Relaxed structures from a DFT study of Rh vacancy in RhAl (Pm-3m)

They can include metastable forms and reference structures, such as a clean host or a free molecule. Learned potentials proposed many of the starting structures, and made any amorphous part.

A periodic cell (Al54Rh53), relaxed in r2SCAN:
107
Lattice="8.9356 8.9356 0 8.9356 0 8.9356 8.9356 -8.9356 0" pbc="T T T"
Rh 5.966 -5.965 -0.001
Rh 8.937 -5.923 -0.001
Rh 2.972 -2.971 -0.001
Rh 5.956 -2.981 -0.001
Rh 8.937 -2.958 -0.001
Rh 11.917 -2.981 -0.001
Rh 3.015 -0.001 -0.001
Rh 5.979 -0.001 -0.001
Rh 8.937 -0.001 -0.001
Rh 11.894 -0.001 -0.001
Rh 14.859 -0.001 -0.001
Rh 2.972 2.97 -0.001
Rh 5.956 2.98 -0.001
Rh 8.937 2.957 -0.001
Rh 11.917 2.98 -0.001
Rh 8.937 5.922 -0.001
Rh 5.966 5.964 -0.001
Al 10.365 -7.508 1.428
Al 16.444 -1.429 1.428
Al 16.444 1.428 1.428
Al 10.365 7.506 1.428
Al 7.449 -4.472 1.487
Al 10.424 -4.472 1.487
Al 13.405 -4.468 1.485
Al 4.465 -1.488 1.487
Al 7.45 -1.488 1.486
Al 10.424 -1.488 1.486
Al 13.408 -1.488 1.487
Al 4.465 1.487 1.487
Al 7.45 1.486 1.486
Al 10.424 1.486 1.486
Al 13.408 1.487 1.487
Al 7.449 4.471 1.487
Al 10.424 4.471 1.487
Al 13.405 4.467 1.485
Rh 8.937 -5.966 2.97
Rh 11.91 -5.963 2.973
Rh 5.959 -2.979 2.977
Rh 8.937 -2.981 2.98
Rh 11.914 -2.978 2.977
Rh 14.899 -2.974 2.973
Rh 2.972 -0.001 2.97
Rh 5.956 -0.001 2.98
Rh 8.937 -0.001 2.957
Rh 11.917 -0.001 2.98
Rh 14.902 -0.001 2.97
Rh 17.872 -0.001 3.013
Rh 5.959 2.977 2.977
Rh 8.937 2.98 2.98
Rh 11.914 2.977 2.977
Rh 14.899 2.973 2.973
Rh 8.937 5.964 2.97
Rh 11.91 5.961 2.973
Al 13.405 -7.45 4.467
Al 10.423 -4.468 4.467
Al 13.405 -4.468 4.467
Al 16.386 -4.468 4.467
Al 7.449 -1.488 4.471
Al 10.424 -1.488 4.471
Al 13.405 -1.487 4.467
Al 16.385 -1.488 4.464
Al 19.36 -1.488 4.464
Al 7.449 1.487 4.471
Al 10.424 1.487 4.471
Al 13.405 1.485 4.467
Al 16.385 1.487 4.464
Al 19.36 1.487 4.464
Al 10.423 4.467 4.467
Al 13.405 4.467 4.467
Al 16.386 4.467 4.467
Al 13.405 7.449 4.467
Rh 8.937 -0.001 5.922
Rh 11.914 -5.959 5.957
Rh 14.899 -5.963 5.961
Rh 8.937 -2.972 5.964
Rh 11.91 -2.974 5.961
Rh 14.895 -2.979 5.957
Rh 17.872 -2.981 5.955
Rh 5.966 -0.001 5.964
Rh 11.908 -0.001 5.964
Rh 14.892 -0.001 5.955
Rh 17.872 -0.001 5.977
Rh 20.853 -0.001 5.955
Rh 8.937 2.97 5.964
Rh 11.91 2.973 5.961
Rh 14.895 2.977 5.957
Rh 17.872 2.98 5.955
Rh 11.914 5.957 5.957
Rh 14.899 5.961 5.961
Al 13.404 -4.468 7.449
Al 16.385 -4.472 7.447
Al 19.36 -4.472 7.447
Al 13.401 -1.488 7.447
Al 16.385 -1.488 7.448
Al 19.359 -1.488 7.448
Al 22.344 -1.488 7.447
Al 13.401 1.487 7.447
Al 16.385 1.486 7.448
Al 19.359 1.486 7.448
Al 22.344 1.487 7.447
Al 13.405 4.467 7.449
Al 16.385 4.471 7.447
Al 19.36 4.471 7.447
Al 16.444 -7.508 7.506
Al 10.365 -1.429 7.506
Al 10.365 1.428 7.506
Al 16.444 7.506 7.506
